Relaxed surfaces of Pm2Ti2O7 (Fd-3m)

Miller indices refer to the conventional cell with roughly a = 10.3 Å. A slab's termination, or an adsorbate's site, needn't be the most stable one. Unless it was free, the lattice is the bulk crystal's, which may come from another functional.

A (110) slab (42 O, 12 Pm and 12 Ti atoms), relaxed in r2SCAN:
66
Lattice="7.2656 0 0 0 10.2751 0 0 0 26.3784" pbc="T T F"
O 0.312 3.411 7.496
O 3.321 3.411 7.496
Pm 5.449 1.928 7.792
Ti 1.816 2.433 7.925
O 0.37 0.892 8.157
O 3.263 0.892 8.157
O 5.449 3.333 9.448
O 1.816 6.051 9.412
O 5.449 0.348 9.502
Pm 0.014 4.778 9.49
Pm 3.619 4.778 9.49
O 1.816 3.051 9.636
O 5.449 6.36 9.561
O 1.816 9.341 9.67
Ti 0.108 10.194 9.713
Ti 3.525 10.194 9.713
O 4.015 8.66 10.891
O 6.884 8.66 10.891
O 0.327 1.041 11.108
O 3.305 1.041 11.108
Ti 5.449 7.351 11.136
Pm 1.816 7.466 11.12
Pm 5.449 2.366 11.465
Ti 1.816 2.461 11.52
O 0.334 3.602 11.697
O 3.298 3.602 11.697
O 3.958 6.167 11.732
O 6.941 6.167 11.732
O 5.449 0.935 13.189
O 1.816 1.616 13.189
O 5.449 4.083 13.189
Ti 3.647 5.034 13.189
Ti 7.251 5.034 13.189
O 1.816 5.486 13.189
O 5.449 8.195 13.189
O 1.816 8.562 13.189
Pm 3.726 9.746 13.189
Pm 7.172 9.746 13.189
O 3.958 6.167 14.646
O 6.941 6.167 14.646
O 0.334 3.602 14.682
O 3.298 3.602 14.682
Pm 5.449 2.366 14.913
Ti 1.816 2.461 14.858
Ti 5.449 7.351 15.243
O 0.327 1.041 15.27
O 3.305 1.041 15.27
Pm 1.816 7.466 15.258
O 4.015 8.66 15.487
O 6.884 8.66 15.487
O 1.816 3.051 16.743
O 1.816 9.341 16.709
Ti 0.108 10.194 16.665
Ti 3.525 10.194 16.665
O 5.449 6.36 16.818
O 5.449 0.348 16.876
O 5.449 3.333 16.931
Pm 0.014 4.778 16.889
Pm 3.619 4.778 16.889
O 1.816 6.051 16.966
O 0.37 0.892 18.221
O 3.263 0.892 18.221
Ti 1.816 2.433 18.454
Pm 5.449 1.928 18.586
O 0.312 3.411 18.883
O 3.321 3.411 18.883

A (110) slab (42 O, 12 Pm and 12 Ti atoms), relaxed in r2SCAN with the first 22 atoms held:
66
Lattice="7.2656 0 0 0 10.2751 0 0 0 24.9215" pbc="T T F"
Pm 0 0 11.373
Pm 3.633 0 11.373
O 5.449 1.284 11.373
O 1.816 1.793 11.373
O 5.449 4.362 11.373
Ti 0 5.138 11.373
Ti 3.633 5.138 11.373
O 1.816 5.914 11.373
O 5.449 8.482 11.373
O 1.816 8.991 11.373
O 0.359 3.853 12.83
O 3.273 3.853 12.83
O 3.992 6.422 12.83
O 6.906 6.422 12.83
Ti 1.816 2.569 13.189
Pm 5.449 2.569 13.189
Pm 1.816 7.706 13.189
Ti 5.449 7.706 13.189
O 0.359 1.284 13.549
O 3.273 1.284 13.549
O 3.992 8.991 13.549
O 6.906 8.991 13.549
O 5.449 0.231 7.369
O 1.816 10.044 7.369
O 5.449 3.824 7.638
O 1.816 6.451 7.638
O 1.816 3.454 7.778
O 5.449 6.821 7.778
Ti 0 0 7.936
Ti 3.633 0 7.936
Pm 0 5.138 7.86
Pm 3.633 5.138 7.86
O 0.214 1.324 9.119
O 3.419 1.324 9.119
O 3.847 8.951 9.119
O 7.052 8.951 9.119
Ti 1.816 2.732 9.464
Ti 5.449 7.543 9.464
Pm 5.449 2.708 9.585
Pm 1.816 7.567 9.585
O 0.345 3.864 9.864
O 3.288 3.864 9.864
O 3.978 6.411 9.864
O 6.92 6.411 9.864
O 5.449 0.838 15.015
O 1.816 3.487 14.997
O 5.449 6.788 14.997
O 1.816 9.437 15.015
Ti 0 0 15.136
Ti 3.633 0 15.136
O 5.449 3.739 15.157
O 1.816 6.536 15.157
Pm 0 5.138 15.425
Pm 3.633 5.138 15.425
O 0.461 1.238 16.42
O 3.172 1.238 16.42
O 4.093 9.037 16.42
O 6.805 9.037 16.42
Ti 1.816 2.7 16.662
Ti 5.449 7.575 16.662
Pm 5.449 2.269 16.807
Pm 1.816 8.006 16.807
O 0.284 3.634 17.182
O 3.349 3.634 17.182
O 3.917 6.641 17.182
O 6.981 6.641 17.182

A (331) slab (70 O, 20 Pm and 20 Ti atoms), relaxed in r2SCAN with the first 44 atoms held:
110
Lattice="7.2656 0 0 3.6328 15.835 0 0 0 27.1436" pbc="T T F"
O 1.816 6.589 11.509
Ti 3.633 5.834 11.687
Ti 7.266 5.834 11.687
Pm 5.449 13.751 11.687
Ti 9.082 13.751 11.687
O 5.449 5.079 11.865
O 3.273 12.584 12.332
O 7.625 12.584 12.332
O 1.816 2.578 12.455
O 5.449 2.084 12.571
O 3.992 7.418 12.811
O 6.906 7.418 12.811
Pm 3.633 0.833 12.866
Pm 7.266 0.833 12.866
Ti 5.449 8.751 12.866
Pm 9.082 8.751 12.866
O 3.992 10.084 12.921
O 6.906 10.084 12.921
O 5.449 15.418 13.161
O 9.082 14.923 13.277
O 3.273 4.918 13.4
O 7.625 4.918 13.4
O 5.449 12.423 13.866
Ti 1.816 3.75 14.044
Pm 5.449 3.75 14.044
Ti 3.633 11.668 14.044
Ti 7.266 11.668 14.044
O 9.082 10.913 14.223
O 3.273 2.583 14.689
O 7.625 2.583 14.689
O 5.449 8.412 14.812
O 1.816 7.918 14.928
Pm 3.633 6.667 15.223
Pm 7.266 6.667 15.223
O 3.273 13.252 15.168
O 7.625 13.252 15.168
Pm 5.449 14.585 15.223
Ti 9.082 14.585 15.223
O 3.992 0.082 15.278
O 6.906 0.082 15.278
O 5.449 5.417 15.518
O 1.816 4.922 15.634
O 3.992 10.752 15.757
O 6.906 10.752 15.757
O 1.816 6.272 7.783
O 5.449 6.633 7.836
O 3.31 11.971 8.069
O 7.588 11.971 8.069
Pm 5.449 13.326 8.08
O 7.597 14.551 8.157
O 10.567 14.551 8.157
O 5.449 3.726 8.329
Ti 9.082 12.984 8.291
Pm 3.663 5.117 8.351
Pm 7.236 5.117 8.351
O 1.816 3.402 8.539
O 3.904 8.987 8.781
O 6.995 8.987 8.781
Ti 5.449 7.946 9.119
Pm 1.816 7.862 9.315
O 5.449 0.66 9.369
Ti 7.353 15.763 9.52
Ti 10.811 15.763 9.52
O 5.449 15.13 9.563
O 5.449 12.251 10.012
O 3.996 6.704 10.057
O 6.902 6.704 10.057
O 9.082 12.709 10.121
Pm 3.696 10.74 10.192
Pm 7.203 10.74 10.192
Pm 5.449 2.855 10.33
Ti 1.816 2.984 10.269
O 0.379 1.578 10.381
O 3.254 1.578 10.381
O 3.289 4.232 10.583
O 7.609 4.232 10.583
O 9.082 9.671 10.813
O 5.449 9.177 10.967
O 7.589 14.92 11.156
O 10.575 14.92 11.156
O 5.449 2.482 16.249
Pm 9.082 9.782 16.285
Ti 3.658 1.589 16.387
Ti 7.24 1.589 16.387
Ti 5.449 9.82 16.409
O 1.816 0.94 16.6
O 3.82 8.454 17.129
O 7.078 8.454 17.129
O 9.082 14.153 17.139
Ti 1.816 4.44 17.36
O 5.449 13.933 17.378
O 3.234 3.326 17.518
O 7.664 3.326 17.518
Pm 5.449 4.306 17.543
Pm 3.618 12.544 17.641
Pm 7.28 12.544 17.641
O 3.392 5.861 17.77
O 7.507 5.861 17.77
O 5.449 10.941 17.912
O 9.082 11.266 17.944
O 4.052 0.766 18.033
O 6.847 0.766 18.033
Ti 3.626 7.453 18.578
Ti 7.273 7.453 18.578
Ti 9.082 15.185 18.635
Pm 5.449 15.679 18.658
O 1.816 7.745 19.144
O 5.449 7.293 19.197
O 3.339 14.327 19.286
O 7.56 14.327 19.286
